Relaxed point defects in CsLaZnTe3 (Cmcm)

Each is one defect in a periodic cell, named by the atoms that it adds and removes. Nearby atoms may have rearranged, and its site needn't be the most stable one. Unless it was free, the lattice is the bulk crystal's, which may come from another functional.

One Te vacancy (Cs8La8Te23Zn8, charge +2), relaxed in r2SCAN+rVV10:
47
Lattice="-6.8214 8.303 0 -11.369 -8.303 0 2.2738 8.303 12.1382" pbc="T T T"
La -13.602 -0.021 0.001
La -9.121 -0.031 0.006
La -4.631 -0.066 0.054
La -6.733 8.244 0.06
Te -2.282 2.008 0.688
Te -9.064 -6.2 0.757
Te -11.357 2.116 0.816
Te -6.85 2.103 0.79
Cs -11.429 -4.025 2.745
Cs -4.491 4.281 2.894
Te -4.552 -0.978 3.047
Zn -15.96 0.706 2.987
Zn -11.363 0.707 3.041
Zn -6.798 0.677 3.007
Zn -2.272 0.667 2.981
Cs -13.642 4.28 2.996
Cs -9.093 4.273 3.024
Te -6.811 7.324 3.049
Te -9.104 -0.955 3.086
Te -13.648 -0.92 3.079
Te -2.265 2.119 5.189
Te -16.054 2.228 5.184
Te -6.694 2.196 5.201
Te -11.365 2.087 5.314
La -8.887 0.224 5.985
La -13.872 0.261 5.974
La -11.316 8.262 6.076
La -6.87 8.271 6.078
Te -4.462 6.205 6.842
Te -9.088 6.136 6.88
Te -13.736 6.188 6.854
Te -9.067 0.929 9.096
Cs -11.371 4.014 9.088
Cs -6.799 4.004 9.099
Zn -13.602 7.535 9.12
Zn -4.604 7.539 9.113
Zn -9.098 7.585 9.104
Te -11.379 9.212 9.102
Te -6.823 9.236 9.105
Te -2.273 9.199 9.082
Cs -2.317 3.962 9.17
Cs -4.503 12.276 9.236
Zn 0.024 8.101 9.681
Te -13.595 6.137 11.349
Te -9.088 6.149 11.321
Te -4.589 6.131 11.335
Te -6.812 14.443 11.313

One Te vacancy (Cs8La8Te23Zn8, charge -2), relaxed in r2SCAN+rVV10:
47
Lattice="-6.8214 8.303 0 -11.369 -8.303 0 2.2738 8.303 12.1382" pbc="T T T"
La -9.064 0.052 0.044
La -0.032 0.065 0.045
La -4.554 -0.033 0.489
Te -9.07 -6.137 0.816
Te -11.383 2.183 0.821
Te -6.844 2.15 0.82
Te -2.27 2.15 0.793
Cs -11.421 -4.048 3.037
Te -13.639 -0.914 3.032
Te -9.231 -0.95 3.036
Zn -6.498 0.314 3.042
Zn -2.606 0.317 3.033
Zn -15.878 0.675 3.038
Zn -11.404 0.684 3.033
Cs -4.527 4.259 3.035
Cs -13.632 4.425 3.033
Cs -9.068 4.372 3.036
Te -6.695 7.364 3.036
Te -2.269 2.14 5.272
Te -15.894 2.167 5.258
Te -11.383 2.173 5.251
Te -6.84 2.15 5.262
La -4.556 -0.033 5.583
La -9.066 0.056 6.026
La -6.854 8.357 6.029
La -2.272 8.356 6.158
Te -13.637 6.175 6.807
Te -9.124 6.187 6.794
Te -4.549 6.225 6.91
Te 0.005 6.211 6.919
Te -11.374 9.201 8.916
Cs -6.819 4.021 9.045
Zn -13.606 7.602 9.043
Zn -9.127 7.615 9.03
Te -9.09 0.919 9.104
Cs -11.378 4.015 9.12
Cs -2.287 4.011 9.099
Te -6.822 9.236 9.106
Zn -4.518 7.617 9.173
Zn -0.036 7.612 9.173
Cs -4.546 12.323 9.18
Te -2.274 9.206 9.286
Te -13.642 6.224 11.312
Te -9.086 6.215 11.289
Te -4.533 6.176 11.405
Te -6.837 14.494 11.411
La -11.357 8.359 12.049

One Te vacancy (Cs8La8Te23Zn8, charge -1, atomic moments summing to 0.5 μB), relaxed in r2SCAN+rVV10:
47
Lattice="-6.8214 8.303 0 -11.369 -8.303 0 2.2738 8.303 12.1382" pbc="T T T"
La -9.078 0.027 0.039
La -0.016 0.035 0.04
La -4.554 -0.025 0.263
Te -9.084 -6.154 0.811
Te -6.821 2.127 0.833
Te -2.292 2.125 0.816
Te -11.376 2.158 0.813
Cs -11.401 -4.026 3.031
Te -13.643 -0.916 3.033
Te -9.137 -0.938 3.036
Zn -6.401 0.506 3.044
Zn -2.706 0.508 3.032
Zn -15.92 0.68 3.034
Zn -11.367 0.684 3.033
Cs -9.075 4.341 3.043
Cs -4.546 4.31 3.038
Cs -13.623 4.384 3.033
Te -6.794 7.374 3.033
Te -15.904 2.148 5.259
Te -6.815 2.126 5.256
Te -2.288 2.122 5.252
Te -11.375 2.152 5.259
La -4.55 -0.028 5.808
La -9.081 0.028 6.032
La -6.84 8.334 6.031
La -2.275 8.338 6.119
Te -13.643 6.166 6.823
Te -9.109 6.169 6.818
Te -4.548 6.214 6.901
Te -0.002 6.208 6.91
Te -11.37 9.21 8.969
Te -9.09 0.928 9.105
Cs -11.375 4.013 9.105
Cs -6.817 4.015 9.068
Cs -2.282 4.009 9.108
Zn -13.623 7.599 9.06
Zn -9.109 7.601 9.054
Te -6.825 9.238 9.105
Zn -4.54 7.613 9.152
Zn -0.016 7.608 9.159
Te -2.276 9.215 9.234
Cs -4.547 12.319 9.153
Te -13.638 6.209 11.315
Te -9.086 6.2 11.303
Te -4.54 6.167 11.383
Te -6.83 14.477 11.397
La -11.362 8.338 12.086

One Te vacancy (Cs8La8Te23Zn8, charge -3, atomic moments summing to 0.3 μB), relaxed in r2SCAN+rVV10:
47
Lattice="-6.8214 8.303 0 -11.369 -8.303 0 2.2738 8.303 12.1382" pbc="T T T"
La -9.036 0.052 0.061
La -0.053 0.055 0.064
La -4.555 -0.035 0.547
Te -9.063 -6.141 0.813
Te -11.386 2.17 0.823
Te -6.864 2.176 0.787
Te -2.244 2.176 0.755
Cs -11.427 -4.059 3.038
Te -9.268 -0.962 3.042
Te -13.647 -0.922 3.035
Zn -6.379 0.385 3.035
Zn -2.721 0.374 3.036
Zn -15.87 0.671 3.033
Zn -11.418 0.673 3.037
Cs -4.527 4.195 3.043
Cs -9.08 4.404 3.032
Cs -13.623 4.456 3.038
Te -6.655 7.343 3.035
Te -15.889 2.158 5.257
Te -11.388 2.165 5.255
Te -6.876 2.177 5.29
Te -2.249 2.162 5.316
La -4.563 -0.036 5.523
La -9.046 0.048 6.012
La -6.88 8.354 6.015
La -2.268 8.358 6.163
Te -13.634 6.171 6.828
Te -9.137 6.185 6.781
Te -4.551 6.235 6.898
Te 0.004 6.211 6.905
Te -11.37 9.19 8.915
Cs -6.824 4.013 9.006
Zn -9.119 7.604 9.019
Te -9.094 0.911 9.106
Cs -11.371 4.007 9.135
Cs -2.285 4.005 9.093
Zn -13.607 7.599 9.052
Te -6.816 9.225 9.107
Zn -4.518 7.605 9.175
Zn -0.04 7.601 9.167
Cs -4.545 12.32 9.2
Te -2.275 9.195 9.291
Te -13.633 6.229 11.33
Te -9.073 6.217 11.287
Te -4.527 6.171 11.405
Te -6.848 14.491 11.401
La -11.349 8.358 12.045

One La vacancy (Cs8La7Te24Zn8, charge -3), relaxed in r2SCAN+rVV10:
47
Lattice="-6.8214 8.303 0 -11.369 -8.303 0 2.2738 8.303 12.1382" pbc="T T T"
La -13.827 0.011 -0.001
Te -9.029 -6.065 0.823
Te -11.378 2.103 0.795
Te -6.803 2.076 0.783
Te -2.337 2.214 0.809
Zn -2.193 0.763 2.946
Cs -9.049 4.333 2.893
Te -6.826 7.454 2.921
Cs -11.384 -4.048 2.959
Te -13.646 -0.937 3.043
Te -4.535 -0.946 3.041
Zn -11.37 0.672 3.008
Zn -6.82 0.665 3.009
Zn -16.009 0.767 2.952
Cs -13.613 4.29 3.045
Cs -4.605 4.35 2.951
Te -9.095 -0.96 3.057
Te -11.348 2.124 5.23
Te -6.827 2.131 5.222
Te -15.896 2.139 5.281
Te -2.303 2.15 5.27
La -6.829 8.304 5.943
La -4.546 0.002 6.065
La -2.273 8.3 6.067
La -9.085 0.005 6.187
Te -13.612 6.156 6.861
Te -9.084 6.177 6.907
Te -4.571 6.182 6.897
Te -0.017 6.163 6.851
Cs -2.297 4.02 9.086
Zn -9.096 7.643 9.119
Zn -4.543 7.634 9.119
Te -2.266 9.244 9.09
Te -11.379 9.254 9.088
Te -6.816 9.266 9.075
Te -9.094 0.854 9.212
Cs -11.311 3.959 9.177
Cs -6.865 3.974 9.239
Zn -13.728 7.547 9.181
Zn 0.092 7.536 9.179
Cs -4.53 12.357 9.172
Te -13.576 6.094 11.317
Te -9.108 6.229 11.343
Te -4.535 6.207 11.334
Te -6.887 14.368 11.309
La -6.821 8.305 12.135
La -2.084 8.295 12.131

One La vacancy (Cs8La7Te24Zn8, charge -2, atomic moments summing to 0.6 μB), relaxed in r2SCAN+rVV10:
47
Lattice="-6.8214 8.303 0 -11.369 -8.303 0 2.2738 8.303 12.1382" pbc="T T T"
La -13.807 0.02 0.003
Te -9.131 -6.134 0.821
Te -11.387 2.11 0.791
Te -6.789 2.081 0.781
Te -2.247 2.17 0.806
Cs -9.051 4.321 2.94
Te -6.828 7.448 2.934
Cs -11.378 -4.019 3.017
Te -9.093 -0.952 3.045
Te -13.651 -0.931 3.04
Te -4.529 -0.944 3.037
Zn -16.006 0.74 3.003
Zn -11.368 0.682 3.017
Zn -6.814 0.67 3.013
Zn -2.202 0.745 3
Cs -13.635 4.288 3.042
Cs -4.589 4.343 2.976
Te -11.352 2.121 5.241
Te -6.82 2.121 5.229
Te -15.899 2.14 5.293
Te -2.301 2.153 5.283
La -6.828 8.3 5.963
La -13.644 0.003 6.066
La -4.545 0.001 6.066
La -9.085 0.006 6.164
Te -13.613 6.154 6.846
Te -0.018 6.169 6.838
Te -9.092 6.184 6.902
Te -4.563 6.184 6.889
Cs -2.279 4.019 9.088
Zn -13.712 7.559 9.131
Zn -9.102 7.637 9.117
Zn -4.544 7.623 9.113
Zn 0.09 7.572 9.126
Te -2.265 9.242 9.092
Te -11.386 9.252 9.092
Te -6.82 9.256 9.086
Cs -4.536 12.326 9.113
Te -9.084 0.859 9.194
Cs -11.324 3.964 9.153
Cs -6.863 3.986 9.19
Te -13.666 6.136 11.326
Te -9.128 6.224 11.349
Te -4.525 6.195 11.338
Te -6.783 14.444 11.305
La -6.821 8.302 12.135
La -2.106 8.29 12.127

One Zn vacancy (Cs8La8Te24Zn7, charge -2), loosely relaxed in r2SCAN+rVV10:
47
Lattice="-6.8214 8.303 0 -11.369 -8.303 0 2.2738 8.303 12.1382" pbc="T T T"
La -13.577 0.081 0.077
La -9.159 0.063 0.093
Te -11.36 2.217 0.528
Te -9.143 -6.16 0.835
Te -6.777 2.134 0.826
Te -2.263 2.124 0.809
Cs -11.373 -3.905 3.03
Te -8.862 -1.064 3.03
Te -13.811 -0.98 3.035
Te -4.48 -0.974 3.037
Zn -15.964 0.625 3.033
Zn -6.774 0.616 3.028
Zn -2.265 0.679 3.031
Cs -13.488 4.126 3.034
Cs -9.21 4.114 3.029
Cs -4.578 4.257 3.031
Te -6.889 7.31 3.034
Te -15.966 2.138 5.234
Te -6.78 2.125 5.234
Te -2.265 2.122 5.255
Te -11.359 2.208 5.539
La -13.577 0.087 5.99
La -9.165 0.059 5.967
La -11.372 8.295 6.079
La -6.805 8.298 6.079
Te -13.676 6.215 6.859
Te -9.085 6.193 6.896
Te -4.509 6.202 6.863
Te -0.014 6.178 6.878
Te -9.071 0.937 9.096
Cs -11.373 4.012 9.061
Cs -6.814 4.031 9.111
Cs -2.278 4.011 9.146
Zn -13.645 7.595 9.102
Zn -9.092 7.635 9.126
Zn -4.55 7.598 9.103
Zn 0.005 7.637 9.08
Te -11.389 9.236 9.096
Te -6.798 9.243 9.104
Te -2.294 9.239 9.106
Cs -4.54 12.335 9.099
Te -13.607 6.187 11.336
Te -9.102 6.171 11.324
Te -4.575 6.212 11.344
Te -6.806 14.497 11.31
La -15.895 8.296 12.124
La -2.278 8.296 12.129

One interstitial Te atom (Cs8La8Te25Zn8, charge -2), relaxed in r2SCAN+rVV10:
49
Lattice="-6.8214 8.303 0 -11.369 -8.303 0 2.2738 8.303 12.1382" pbc="T T T"
La -13.778 -0.218 0.07
La -6.711 8.133 0.192
Te -9.027 -6.047 0.692
Te -11.407 2.151 0.704
Te -2.266 2.125 0.826
Te -6.861 2.152 0.783
Te -4.558 6.794 1.972
Zn -15.501 0.832 2.924
Cs -9.221 4.194 2.934
Cs -11.376 -4.053 2.984
Te -9.031 -0.876 3.027
Te -4.72 -0.821 3.046
Cs -13.618 4.325 2.964
Te -12.947 -0.693 3.119
Zn -6.906 0.728 3.05
Zn -11.035 1 3.081
Te -7.625 7.29 3.141
Zn -2.53 0.854 3.158
Cs -4.62 3.77 3.34
Te -15.923 2.116 5.163
Te -6.938 2.109 5.371
Te -11.3 2.324 5.378
Te -2.262 2.192 5.474
La -6.843 8.227 5.94
La -13.617 0.062 6.023
La -9.183 0.011 6.105
La -4.558 0.019 6.102
Te -13.68 6.183 6.592
Te -9.126 6.18 6.909
Te -4.514 6.205 6.878
Te -0.07 6.176 6.894
Zn -13.676 7.653 8.794
Cs -4.626 12.284 8.918
Cs -11.331 3.984 8.986
Te -6.85 9.242 9.039
Cs -6.814 4.011 9.109
Zn -9.151 7.614 9.11
Zn -4.572 7.648 9.095
Zn 0.014 7.617 9.116
Te -11.397 9.24 9.126
Te -2.283 9.279 9.093
Te -9.115 0.933 9.154
Cs -2.311 4.016 9.16
Te -13.691 6.125 10.807
Te -9.079 6.153 11.312
Te -4.558 6.227 11.324
Te -6.847 14.468 11.306
La -2.254 8.343 12.136
La -6.873 8.35 12.103

One interstitial Te atom (Cs8La8Te25Zn8, charge -1, atomic moments summing to 0.6 μB), relaxed in r2SCAN+rVV10:
49
Lattice="-6.8214 8.303 0 -11.369 -8.303 0 2.2738 8.303 12.1382" pbc="T T T"
La -13.833 -0.384 0.018
La -6.659 7.923 0.027
La -9.151 0.007 0.081
La -4.481 0.021 0.086
Te -15.928 1.966 0.742
Te -11.54 1.994 0.753
Te -2.125 1.966 0.806
Te -6.805 2.076 0.871
Te -4.54 5.782 1.117
Cs -11.455 -4.014 2.858
Cs -13.679 4.318 2.872
Cs -9.067 4.288 2.852
Zn -15.929 0.688 3.041
Te -9.17 -0.933 3.085
Te -4.515 -0.931 3.102
Zn -6.827 0.652 3.078
Zn -11.398 0.79 3.085
Zn -2.284 0.798 3.14
Te -13.567 -0.834 3.217
Te -6.934 7.457 3.205
Cs -4.6 4.468 4.166
Te -15.943 2.28 5.203
Te -6.912 2.087 5.324
Te -11.344 2.326 5.251
Te -2.217 2.2 5.424
La -9.213 0.059 6.077
La -4.506 0.054 6.083
La -13.653 0.252 6.135
La -6.771 8.419 6.154
Te -13.673 6.284 6.539
Te -9.021 6.248 6.85
Te -0.148 6.286 6.86
Te -4.495 6.418 7.141
Zn -13.659 7.996 8.588
Cs -4.701 12.281 8.731
Cs -11.251 4 8.765
Te -9.144 1.011 9.14
Cs -6.784 4.021 9.137
Cs -2.33 4.066 9.148
Zn -9.103 7.6 9.115
Zn -0.014 7.645 9.124
Te -11.331 9.292 9.134
Te -6.884 9.331 9.222
Te -2.248 9.388 9.229
Zn -4.546 7.822 9.338
Te -13.686 6.153 10.354
Te -9.073 6.09 11.283
Te -6.853 14.398 11.265
Te -4.544 6.22 11.429

One interstitial Cs atom (Cs9La8Te24Zn8, charge +1), loosely relaxed in r2SCAN+rVV10:
49
Lattice="-6.8214 8.303 0 -11.369 -8.303 0 2.2738 8.303 12.1382" pbc="T T T"
La -9.21 -0.163 0.002
La -4.503 -0.16 0.015
Te -9.124 -6.218 0.793
Te -6.902 1.875 0.758
Te -2.182 1.918 0.804
Te -11.384 2.068 0.806
Cs -4.546 4.403 1.308
Cs -11.4 -4.104 3.007
Te -9.174 -1.08 3.02
Te -4.511 -1.114 3.012
Te -13.698 -1.027 3.019
Zn -6.826 0.506 3.007
Zn -2.233 0.479 3.013
Zn -15.912 0.633 3.015
Zn -11.396 0.609 3.014
Cs -13.661 4.242 3
Cs -9.062 4.159 2.995
Te -6.72 7.208 3.029
Cs -4.528 4.458 4.716
Te -6.883 1.907 5.238
Te -2.156 1.919 5.225
Te -15.929 2.101 5.226
Te -11.375 2.085 5.212
La -9.181 -0.127 6.027
La -11.333 8.147 6.015
La -13.647 0.042 6.098
La -6.731 8.233 6.134
Te -13.677 6.119 6.713
Te -9.005 6.092 6.849
Te -0.116 6.102 6.865
Te -4.479 6.353 7.324
Zn -13.661 7.84 8.73
Cs -11.359 3.992 8.855
Cs -4.573 12.259 8.911
Te -9.169 0.967 9.014
Te -11.314 9.297 8.971
Zn -0.01 7.54 9.093
Zn -9.108 7.55 9.063
Cs -6.85 3.964 9.228
Te -6.891 9.266 9.176
Te -2.22 9.281 9.203
Cs -2.259 3.989 9.274
Zn -4.559 7.822 9.437
Te -13.584 6.35 10.833
Te -9.231 6.085 11.278
Te -6.735 14.375 11.304
Te -4.564 6.103 11.457
La -15.858 8.223 12.051
La -11.376 8.345 12.067

One interstitial La atom (Cs8La9Te24Zn8, charge +3), relaxed in r2SCAN+rVV10:
49
Lattice="-6.8214 8.303 0 -11.369 -8.303 0 2.2738 8.303 12.1382" pbc="T T T"
La -9.008 0.138 0.011
La -13.553 -3.234 0.665
Te -11.269 2.274 0.839
Te -9.268 -6.005 0.9
Te -6.736 2.179 0.854
Te -2.344 2.032 0.96
Te -13.649 -0.945 2.839
Te -9.075 -0.972 2.968
Te -4.548 -0.976 2.992
Zn -16.056 0.745 3.046
Zn -11.218 0.706 2.974
Zn -6.809 0.705 3.05
Te -6.828 7.344 3.013
Cs -13.614 4.3 3.131
Zn -2.295 0.568 3.234
Cs -9.072 4.301 3.153
Cs -4.733 4.233 3.54
Cs -11.182 -4.033 3.662
Te -11.418 2.012 5.219
Te -15.786 2 5.327
Te -6.893 2.035 5.333
Te -2.268 2.073 5.365
La -9.142 -0.083 6.045
La -11.405 8.231 5.993
La -2.238 8.116 6.08
La -6.769 8.256 6.082
Te -13.677 6.121 6.838
Te -9.087 6.174 6.817
Te -4.56 6.085 6.916
Te 0.035 6.068 6.97
Cs -11.373 3.87 8.612
Zn -13.613 7.72 8.903
Zn -9.122 7.781 8.882
Te -11.392 9.344 8.975
Te -9.081 0.913 9.099
Cs -6.898 4.04 9.074
Zn -4.573 7.558 9.107
Te -2.269 9.175 9.07
Te -6.813 9.257 9.083
Cs -2.242 4.03 9.175
Zn 0.013 7.556 9.151
Cs -4.511 12.271 9.192
Te -13.544 6.323 11.234
Te -9.137 6.404 11.196
Te -4.635 6.153 11.35
Te -6.78 14.486 11.406
La -2.349 8.204 12.076
La 2.247 8.327 12.135
La -11.397 8.868 12.055

One interstitial La atom (Cs8La9Te24Zn8, charge +2, atomic moments summing to 0.5 μB), loosely relaxed in r2SCAN+rVV10:
49
Lattice="-6.8214 8.303 0 -11.369 -8.303 0 2.2738 8.303 12.1382" pbc="T T T"
La -9.045 0.157 0
La -13.534 -3.164 0.672
Te -11.314 2.259 0.831
Te -9.231 -6.019 0.892
Te -6.75 2.196 0.859
Te -2.333 2.031 0.951
Te -13.641 -0.959 2.916
Te -9.082 -0.964 2.965
Te -4.556 -0.973 3
Zn -16.033 0.74 3.028
Zn -11.248 0.714 2.961
Zn -6.818 0.704 3.043
Te -6.82 7.334 3.011
Cs -13.622 4.289 3.107
Cs -9.093 4.299 3.125
Zn -2.285 0.568 3.205
Cs -4.717 4.23 3.519
Cs -11.185 -4.046 3.626
Te -11.415 2.018 5.227
Te -15.799 1.996 5.328
Te -6.898 2.04 5.324
Te -2.262 2.065 5.352
La -9.144 -0.084 6.044
La -11.404 8.238 6.007
La -2.243 8.126 6.089
La -6.773 8.245 6.074
Te -9.085 6.172 6.817
Te -13.682 6.137 6.85
Te -4.558 6.084 6.931
Te 0.028 6.067 6.975
Cs -11.379 3.888 8.643
Zn -13.606 7.73 8.945
Zn -9.125 7.787 8.895
Te -11.385 9.349 8.967
Te -9.095 0.932 9.082
Cs -6.862 4.016 9.103
Zn -4.568 7.581 9.112
Te -2.265 9.196 9.078
Te -6.802 9.278 9.062
Cs -2.255 4.034 9.229
Zn 0.014 7.568 9.154
Cs -4.532 12.273 9.189
Te -13.623 6.269 11.21
Te -9.05 6.361 11.152
Te -4.617 6.192 11.359
Te -6.786 14.504 11.406
La -9.092 0.045 12.13
La -2.333 8.243 12.093
La -11.403 8.673 12.051

One interstitial Zn atom (Cs8La8Te24Zn9, charge +2), relaxed in r2SCAN+rVV10:
49
Lattice="-6.8214 8.303 0 -11.369 -8.303 0 2.2738 8.303 12.1382" pbc="T T T"
La -11.37 -8.086 0.004
La -9.052 0.032 0.041
Zn -13.666 -3.074 0.429
Te -6.88 2.223 0.844
Te -2.299 2.535 0.808
Te -9.087 -6.047 0.88
Te -11.303 2.159 0.856
Te -13.647 -1.155 2.82
Te -4.469 -0.781 2.916
Te -9.032 -1.02 3.006
Zn -15.963 0.645 2.994
Zn -11.291 0.57 2.98
Zn -6.818 0.729 3.037
Te -6.942 7.493 2.972
Zn -2.307 0.936 3.107
Cs -13.524 4.314 3.13
Cs -9.137 4.318 3.156
Cs -4.768 4.317 3.336
Cs -11.221 -4.059 3.392
Te -11.401 1.923 5.225
Te -15.794 1.962 5.262
Te -6.883 2.046 5.321
Te -2.286 2.173 5.393
La -4.563 -0.046 5.996
La -2.261 8.057 5.986
La -9.097 -0.128 6.056
La -6.809 8.285 6.072
Te -9.096 6.144 6.838
Te -13.617 6.084 6.871
Te -4.601 6.084 6.893
Te 0.034 6.05 6.956
Cs -11.332 3.872 8.835
Te -2.288 9.212 8.949
Zn -13.54 7.559 9.037
Zn -9.195 7.565 9.04
Te -11.369 9.245 9.034
Te -9.008 0.866 9.076
Cs -6.824 4.012 9.137
Zn -4.57 7.566 9.083
Zn 0.007 7.595 9.105
Te -6.894 9.153 9.123
Cs -2.244 4.026 9.231
Cs -4.574 12.274 9.238
Te -9.177 6.128 11.373
Te -13.614 6.195 11.406
Te -4.507 6.24 11.367
Te 0.032 6.371 11.433
La -2.328 8.479 12.025
La -11.359 8.581 12.1

One interstitial Zn atom (Cs8La8Te24Zn9, charge +1, atomic moments summing to 0.5 μB), relaxed in r2SCAN+rVV10:
49
Lattice="-6.8214 8.303 0 -11.369 -8.303 0 2.2738 8.303 12.1382" pbc="T T T"
La -9.08 0.038 0.014
La -13.641 0.123 0.016
Zn -13.632 -3.183 0.489
Te -9.098 -6.107 0.845
Te -11.347 2.151 0.833
Te -6.845 2.177 0.831
Te -2.279 2.29 0.789
Te -13.655 -0.981 2.989
Te -9.077 -0.966 3.014
Te -4.515 -0.883 2.977
Zn -15.922 0.717 3.045
Zn -11.341 0.661 3.027
Zn -6.821 0.711 3.038
Te -6.851 7.428 2.998
Zn -2.281 0.779 3.06
Cs -13.6 4.298 3.1
Cs -9.106 4.303 3.099
Cs -11.294 -4.026 3.287
Cs -4.65 4.302 3.258
Te -11.37 2.049 5.266
Te -15.866 2.065 5.313
Te -6.859 2.073 5.301
Te -2.282 2.118 5.321
La -2.266 8.207 6.049
La -11.378 8.267 6.034
La -9.109 -0.066 6.056
La -6.808 8.288 6.068
Te -9.086 6.151 6.843
Te -13.646 6.133 6.858
Te -4.564 6.137 6.894
Te 0.008 6.118 6.913
Cs -11.359 3.944 8.885
Zn -13.603 7.599 9.044
Zn -9.121 7.599 9.042
Te -2.277 9.243 9.045
Te -9.063 0.915 9.079
Cs -6.807 4.008 9.112
Zn -4.556 7.596 9.1
Zn 0.001 7.6 9.105
Te -11.363 9.234 9.08
Te -6.85 9.22 9.101
Cs -2.266 4.026 9.19
Cs -4.57 12.297 9.163
Te -9.116 6.142 11.311
Te -13.632 6.169 11.331
Te -4.544 6.22 11.355
Te 0.026 6.267 11.383
La -9.09 0.098 12.13
La -2.301 8.379 12.089

Te in place of one Cs atom (Cs7La8Te25Zn8, charge +1), loosely relaxed in r2SCAN+rVV10:
48
Lattice="-6.8214 8.303 0 -11.369 -8.303 0 2.2738 8.303 12.1382" pbc="T T T"
La -13.587 -0.027 0.002
La -9.107 0.104 0
La -6.807 8.237 0.014
Te -11.437 2.192 0.8
Te -6.796 2.206 0.793
Te -9.156 -6.143 0.949
Te -2.164 2.179 0.937
Te -11.316 -5.559 3.006
Te -13.491 -1.067 3.029
Te -9.133 -0.867 3.033
Te -4.624 -0.929 3.035
Zn -15.77 0.384 3.027
Zn -2.296 0.449 3.037
Zn -11.375 0.757 3.031
Zn -6.91 0.776 3.025
Cs -9.175 4.282 3.019
Cs -4.452 4.293 3.027
Cs -13.742 4.384 3.027
Te -6.799 7.143 3.033
Te -15.976 2.151 5.085
Te -2.139 2.188 5.123
Te -11.44 2.19 5.262
Te -6.8 2.22 5.252
La -13.601 -0.018 6.055
La -9.109 0.111 6.063
La -4.58 0.073 6.066
La -6.806 8.235 6.058
Te -4.515 6.199 6.891
Te 0.017 6.242 6.889
Te -13.649 6.278 6.86
Te -9.141 6.255 6.851
Cs -11.363 4.073 9.035
Te -9.088 1 9.146
Cs -6.842 4.093 9.077
Zn -13.635 7.684 9.103
Zn -9.088 7.681 9.092
Zn -4.554 7.668 9.103
Zn 0.007 7.665 9.107
Te -11.369 9.336 9.11
Te -6.81 9.312 9.055
Te -2.28 9.301 9.09
Cs -4.546 12.394 9.107
Cs -2.253 4.079 9.154
Te -13.607 6.203 11.309
Te -9.068 6.235 11.294
Te -0.027 6.232 11.345
Te -4.556 6.258 11.342
La -2.3 8.35 12.129

Te in place of one Cs atom (Cs7La8Te25Zn8, charge +3), relaxed in r2SCAN+rVV10:
48
Lattice="-6.8214 8.303 0 -11.369 -8.303 0 2.2738 8.303 12.1382" pbc="T T T"
La -13.587 -0.062 0.001
La -9.102 0.147 0.002
Te -11.484 2.187 0.794
Te -6.774 2.233 0.796
Te -9.267 -6.151 1.047
Te -2.001 2.223 1.022
Te -11.309 -5.211 3.033
Te -13.516 -1.076 3.036
Te -4.579 -0.891 3.029
Te -9.146 -0.844 3.03
Zn -15.796 0.329 3.034
Zn -2.254 0.422 3.026
Zn -11.403 0.764 3.031
Zn -6.898 0.801 3.026
Cs -9.176 4.278 3.016
Cs -4.478 4.284 3.034
Cs -13.705 4.429 3.009
Te -6.793 7.195 3.03
Te -16.065 2.17 5.007
Te -1.989 2.217 5.038
Te -11.49 2.202 5.253
Te -6.777 2.227 5.263
La -13.596 -0.046 6.073
La -4.599 0.043 6.069
La -9.119 0.153 6.05
La -6.786 8.124 6.115
Te -13.676 6.292 6.823
Te -11.331 -2.061 6.862
Te -9.159 6.236 6.86
Te -4.475 6.153 6.918
Cs -11.364 4.068 9.002
Te -6.808 9.283 9.046
Te -9.102 0.976 9.15
Cs -6.833 4.07 9.095
Zn -4.54 7.648 9.116
Zn -0.018 7.648 9.094
Zn -13.665 7.655 9.088
Zn -9.087 7.668 9.1
Te -11.386 9.286 9.111
Te -2.284 9.309 9.085
Cs -4.563 12.381 9.092
Cs -2.27 4.04 9.191
Te -13.59 6.155 11.287
Te -9.044 6.249 11.324
Te -0.071 6.216 11.332
Te -4.558 6.279 11.378
La -2.307 8.36 12.12
La -4.529 16.424 12.081

Te in place of one Cs atom (Cs7La8Te25Zn8, charge -1), relaxed in r2SCAN+rVV10:
48
Lattice="-6.8214 8.303 0 -11.369 -8.303 0 2.2738 8.303 12.1382" pbc="T T T"
La -9.058 -0.056 0.003
La -13.493 -0.493 0.141
La -4.501 -0.044 0.122
Te -15.758 1.923 0.676
Te -11.395 1.983 0.785
Te -2.212 2.04 0.816
Te -6.804 2.075 0.848
Te -12.708 -2.976 2.124
Cs -13.747 4.234 2.918
Zn -16.253 0.879 2.968
Cs -9.1 4.264 2.992
Te -9.123 -0.991 3.062
Te -4.566 -0.986 3.117
Zn -6.882 0.635 3.076
Zn -2.277 0.709 3.081
Zn -11.241 0.777 3.118
Cs -4.587 4.241 3.139
Te -6.849 7.324 3.052
Te -13.644 -0.657 3.279
Te -15.873 2.142 5.216
Te -6.817 2.091 5.3
Te -2.241 2.126 5.294
Te -11.291 2.216 5.336
La -9.081 -0.03 6.078
La -11.318 8.311 6.145
La -6.769 8.347 6.056
La -2.211 8.428 6.323
Te -9.009 6.156 6.719
Te -13.621 6.155 6.854
Te -4.465 6.239 6.921
Te -0.027 6.216 6.939
Cs -6.672 3.908 8.95
Zn -8.967 7.577 8.946
Cs -11.276 4.021 9.007
Cs -4.566 12.323 9.037
Te -9.045 0.927 9.124
Cs -2.27 3.958 9.128
Zn -13.606 7.538 9.116
Te -6.751 9.281 9.094
Zn -4.51 7.641 9.158
Zn 0.045 7.613 9.172
Te -11.303 9.1 9.23
Te -2.233 9.332 9.288
Te -8.845 6.08 11.041
Te -13.664 6.015 11.273
Te -4.479 6.147 11.335
Te -6.808 14.424 11.351
La -15.85 8.226 12.131
